Relaxed structures: Pnma PdSi(011) on Pm-3m LaZn(110)

4 cells of PdSi(011) on 8 of LaZn(110), with [100] along [2-21]; the film is strained by +2.4% and −2.0% in the plane and −0.1% along its normal. The learned potential PET-MAD placed the film on the substrate, for up to three pairs of terminations. DFT then relaxed up to 6 Å on each side of the interface, with the rest of the substrate held and the rest of the film rigid, and the same atoms of each slab alone.

The interface (40 La, 64 Pd, 64 Si and 40 Zn atoms), relaxed in r2SCAN+rVV10:
208
Lattice="3.7364 10.5681 0 -14.9456 0 0 0 0 36" pbc="T T F"
La -11.21 5.269 6.532
La -7.474 5.269 6.532
La -3.737 5.269 6.532
La -0.001 5.269 6.532
La -11.21 10.553 6.532
La -7.474 10.553 6.532
La -3.737 10.553 6.532
La -0.001 10.553 6.532
Zn -13.073 2.626 6.664
Zn -9.337 2.626 6.664
Zn -5.6 2.626 6.664
Zn -1.864 2.626 6.664
Zn -9.337 7.91 6.664
Zn -5.6 7.91 6.664
Zn -1.864 7.91 6.664
Zn 1.872 7.91 6.664
Zn -13.072 0.005 9.041
Zn -9.336 0.005 9.041
Zn -5.599 0.005 9.041
Zn -1.863 0.005 9.041
Zn -13.072 5.289 9.041
Zn -9.336 5.289 9.041
Zn -5.599 5.289 9.041
Zn -1.863 5.289 9.041
La -11.207 2.642 9.215
La -7.471 2.642 9.215
La -3.735 2.642 9.215
La 0.002 2.642 9.215
La -11.207 7.926 9.215
La -7.471 7.926 9.215
La -3.735 7.926 9.215
La 0.002 7.926 9.215
La -11.209 0 11.767
La -7.473 0 11.767
La -3.736 0 11.767
La 0 0 11.767
Zn -13.077 2.642 11.767
Zn -9.341 2.642 11.767
Zn -5.605 2.642 11.767
Zn -1.868 2.642 11.767
La -11.209 5.284 11.767
La -7.473 5.284 11.767
La -3.736 5.284 11.767
La 0 5.284 11.767
Zn -9.341 7.926 11.767
Zn -5.605 7.926 11.767
Zn -1.868 7.926 11.767
Zn 1.868 7.926 11.767
La -7.419 2.618 14.224
La -11.302 7.516 14.18
La 0.053 2.623 14.308
La -3.791 7.997 14.307
La -0.002 8.107 14.258
La -3.594 2.797 14.427
Zn -9.393 5.088 14.449
La -7.609 7.782 14.444
Zn -5.674 10.497 14.484
Zn -1.542 5.325 14.622
Zn -9.495 10.328 14.606
Zn 2.399 10.334 14.665
Zn -1.901 10.563 14.673
La -11.355 2.572 14.838
Zn -5.612 5.205 14.774
Zn 1.427 5.394 14.923
Zn -3.165 5.917 16.388
Zn -8.985 1.255 16.526
Zn -9.947 8.472 16.582
Zn 2.297 8.526 16.61
Zn -6.414 1.391 16.725
Zn -5.659 6.798 16.809
Zn -1.651 3.417 16.861
La -3.283 0.399 17.029
Zn 1.237 3.871 17.025
La -8.211 4.273 17.297
La -0.283 6.631 17.448
La -3.403 9.014 17.411
La -14.203 0.823 17.465
La -11.338 5.689 17.527
La -7.173 9.597 17.476
La -4.749 3.609 17.564
Si -11.056 2.406 17.828
Si -8.9 1.182 18.94
Si -3.415 6.089 18.918
Si -6.958 6.527 18.902
Si 1.486 8.929 18.923
Si -5.449 0.72 19.029
Si -0.359 3.762 18.967
Si -10.014 8.59 19.011
Pd -0.88 9.053 19.737
Pd -2.684 3.756 19.767
Pd 1.416 5.109 19.824
Pd -9.287 6.341 19.799
Pd -5.146 7.775 19.845
Pd -11.263 1.071 19.864
Pd -7.011 2.438 19.872
Pd 3.166 10.327 19.935
Pd -9.682 3.457 19.999
Pd -3.165 0.868 20.122
Pd -13.849 2.216 20.216
Pd -5.396 4.898 20.19
Pd -11.898 7.446 20.198
Pd -1.277 6.107 20.255
Pd -7.825 8.688 20.289
Pd -3.545 10.152 20.254
Si -7.728 4.67 20.73
Si -2.825 7.876 20.71
Si -9.432 10.469 20.731
Si -1.185 2.037 20.756
Si -4.689 2.607 20.774
Si -11.252 5.128 20.751
Si 0.711 7.319 20.759
Si -5.88 9.99 20.767
Si -10.232 1.805 21.903
Si -13.228 3.88 21.899
Si 0.033 9.725 21.9
Si -6.701 1.275 21.992
Si -1.845 4.395 21.97
Si -4.848 6.55 21.955
Si -8.392 7.017 21.999
Si -11.38 9.125 21.99
Pd -1.763 0.343 22.706
Pd -12.517 1.613 22.707
Pd -8.323 3.012 22.701
Pd 0.117 5.618 22.731
Pd -4.149 4.266 22.758
Pd -10.694 6.865 22.764
Pd -6.438 8.276 22.758
Pd -2.248 9.542 22.752
Pd -8.651 0.114 22.993
Pd -4.472 1.389 23.001
Pd -0.24 2.743 23.011
Pd -11.021 4.02 23.018
Pd -6.782 5.382 23
Pd -2.605 6.673 22.957
Pd 1.599 8.025 23.018
Pd -9.151 9.307 23.002
Si -14.462 0.502 23.81
Si -2.539 2.576 23.805
Si -6.079 3.138 23.824
Si -9.08 5.21 23.817
Si -12.621 5.766 23.825
Si -0.686 7.858 23.813
Si -4.191 8.421 23.812
Si -7.209 10.513 23.805
Si -8.192 1.86 24.892
Si -11.737 2.372 24.9
Si 0.215 4.502 24.892
Si -3.33 5.014 24.9
Si -6.324 7.144 24.892
Si -9.869 7.656 24.9
Si 2.083 9.787 24.892
Si -1.462 10.298 24.9
Pd -3.266 0.939 25.664
Pd -14.03 2.247 25.677
Pd -9.805 3.581 25.664
Pd -5.623 4.889 25.677
Pd -1.398 6.223 25.664
Pd -12.162 7.531 25.677
Pd -7.937 8.865 25.664
Pd -3.755 10.173 25.677
Pd -10.134 0.721 25.982
Pd -5.956 1.981 25.988
Pd -1.728 3.363 25.982
Pd -12.494 4.623 25.988
Pd -8.266 6.005 25.982
Pd -4.087 7.265 25.988
Pd 0.141 8.647 25.982
Pd -10.626 9.907 25.988
Si -12.447 0.567 26.744
Si -1.037 1.104 26.747
Si -4.04 3.209 26.744
Si -7.575 3.746 26.747
Si -10.579 5.851 26.744
Si 0.832 6.388 26.747
Si -2.172 8.493 26.744
Si -5.707 9.03 26.747
Si -6.591 0.337 27.931
Si -9.611 2.43 27.918
Si -13.13 2.979 27.931
Si -1.204 5.072 27.918
Si -4.723 5.621 27.931
Si -7.743 7.714 27.918
Si -11.261 8.263 27.931
Si 0.664 10.356 27.918
Pd -8.907 0.133 28.527
Pd -4.647 1.577 28.536
Pd -0.5 2.775 28.527
Pd -11.186 4.219 28.536
Pd -7.039 5.416 28.527
Pd -2.779 6.861 28.536
Pd 1.368 8.059 28.527
Pd -9.318 9.503 28.536
Pd -11.495 1.231 28.82
Pd -7.298 2.569 28.801
Pd -3.089 3.873 28.82
Pd 1.109 5.211 28.801
Pd -9.627 6.515 28.82
Pd -5.429 7.853 28.801
Pd -1.22 9.157 28.82
Pd 2.977 10.495 28.801
Si -2.413 1.611 29.548
Si -8.952 4.253 29.548
Si -0.545 6.895 29.548
Si -7.084 9.537 29.548
Si -13.796 1.171 29.558
Si -5.389 3.813 29.558
Si -11.928 6.455 29.558
Si -3.521 9.098 29.558

The strained slab of Pnma PdSi(011) alone (64 Pd and 64 Si atoms), relaxed in r2SCAN+rVV10:
128
Lattice="3.7364 10.5681 0 -14.9456 0 0 0 0 24" pbc="T T F"
Si -5.336 0.747 6.729
Si -8.9 1.215 6.711
Si -11.874 3.389 6.729
Si -0.493 3.857 6.711
Si -3.468 6.031 6.729
Si -7.032 6.499 6.711
Si -10.006 8.673 6.729
Si 1.375 9.141 6.711
Pd -11.184 1.132 7.536
Pd -2.777 3.774 7.536
Pd -9.316 6.416 7.536
Pd -0.909 9.058 7.536
Pd -6.995 2.433 7.568
Pd 1.412 5.075 7.568
Pd -5.127 7.717 7.568
Pd 3.28 10.359 7.568
Pd -3.088 0.8 7.782
Pd -13.764 2.228 7.783
Pd -9.626 3.442 7.782
Pd -5.357 4.87 7.783
Pd -1.22 6.084 7.783
Pd -11.896 7.512 7.783
Pd -7.758 8.726 7.783
Pd -3.489 10.154 7.783
Si -1.139 2.04 8.373
Si -4.677 2.576 8.383
Si -7.678 4.682 8.373
Si -11.216 5.218 8.383
Si 0.729 7.324 8.373
Si -2.809 7.86 8.383
Si -5.81 9.966 8.373
Si -9.347 10.502 8.383
Si -6.677 1.218 9.588
Si -10.195 1.807 9.585
Si -13.216 3.86 9.588
Si -1.788 4.449 9.585
Si -4.809 6.502 9.588
Si -8.327 7.091 9.585
Si -11.348 9.144 9.588
Si 0.08 9.733 9.585
Pd -1.727 0.351 10.358
Pd -12.5 1.619 10.356
Pd -8.265 2.994 10.358
Pd -4.093 4.261 10.356
Pd 0.141 5.636 10.358
Pd -10.631 6.903 10.356
Pd -6.397 8.278 10.358
Pd -2.224 9.545 10.356
Pd -8.638 0.114 10.651
Pd -4.455 1.399 10.653
Pd -0.231 2.756 10.651
Pd -10.994 4.041 10.653
Pd -6.77 5.398 10.651
Pd -2.587 6.683 10.653
Pd 1.637 8.04 10.651
Pd -9.125 9.325 10.653
Si -2.518 2.583 11.444
Si -9.056 5.225 11.444
Si -0.65 7.867 11.444
Si -7.188 10.509 11.444
Si -14.445 0.51 11.453
Si -6.038 3.152 11.453
Si -12.576 5.794 11.453
Si -4.17 8.436 11.453
Si -8.176 1.872 12.532
Si -11.721 2.384 12.54
Si 0.231 4.514 12.532
Si -3.314 5.026 12.54
Si -6.308 7.157 12.532
Si -9.853 7.668 12.54
Si 2.099 9.799 12.532
Si -1.446 10.31 12.54
Pd -3.25 0.951 13.303
Pd -14.014 2.259 13.317
Pd -9.789 3.593 13.303
Pd -5.607 4.901 13.317
Pd -1.382 6.235 13.303
Pd -12.146 7.543 13.317
Pd -7.921 8.877 13.303
Pd -3.739 10.185 13.317
Pd -10.118 0.733 13.622
Pd -5.939 1.993 13.627
Pd -1.711 3.375 13.622
Pd -12.478 4.635 13.627
Pd -8.25 6.017 13.622
Pd -4.071 7.277 13.627
Pd 0.157 8.659 13.622
Pd -10.61 9.919 13.627
Si -12.431 0.579 14.384
Si -1.02 1.116 14.386
Si -4.024 3.221 14.384
Si -7.559 3.758 14.386
Si -10.562 5.863 14.384
Si 0.848 6.4 14.386
Si -2.155 8.505 14.384
Si -5.691 9.042 14.386
Si -6.575 0.349 15.571
Si -9.594 2.442 15.557
Si -13.113 2.991 15.571
Si -1.188 5.084 15.557
Si -4.706 5.633 15.571
Si -7.726 7.726 15.557
Si -11.245 8.275 15.571
Si 0.68 10.368 15.557
Pd -8.891 0.144 16.166
Pd -4.631 1.589 16.175
Pd -0.484 2.787 16.166
Pd -11.169 4.231 16.175
Pd -7.023 5.428 16.166
Pd -2.763 6.873 16.175
Pd 1.384 8.071 16.166
Pd -9.301 9.515 16.175
Pd -7.281 2.581 16.44
Pd 1.125 5.223 16.44
Pd -5.413 7.865 16.44
Pd 2.994 10.507 16.44
Pd -11.479 1.243 16.459
Pd -3.072 3.885 16.459
Pd -9.611 6.527 16.459
Pd -1.204 9.169 16.459
Si -13.78 1.183 17.198
Si -2.397 1.623 17.188
Si -5.373 3.825 17.198
Si -8.936 4.265 17.188
Si -11.912 6.468 17.198
Si -0.529 6.907 17.188
Si -3.505 9.11 17.198
Si -7.067 9.549 17.188
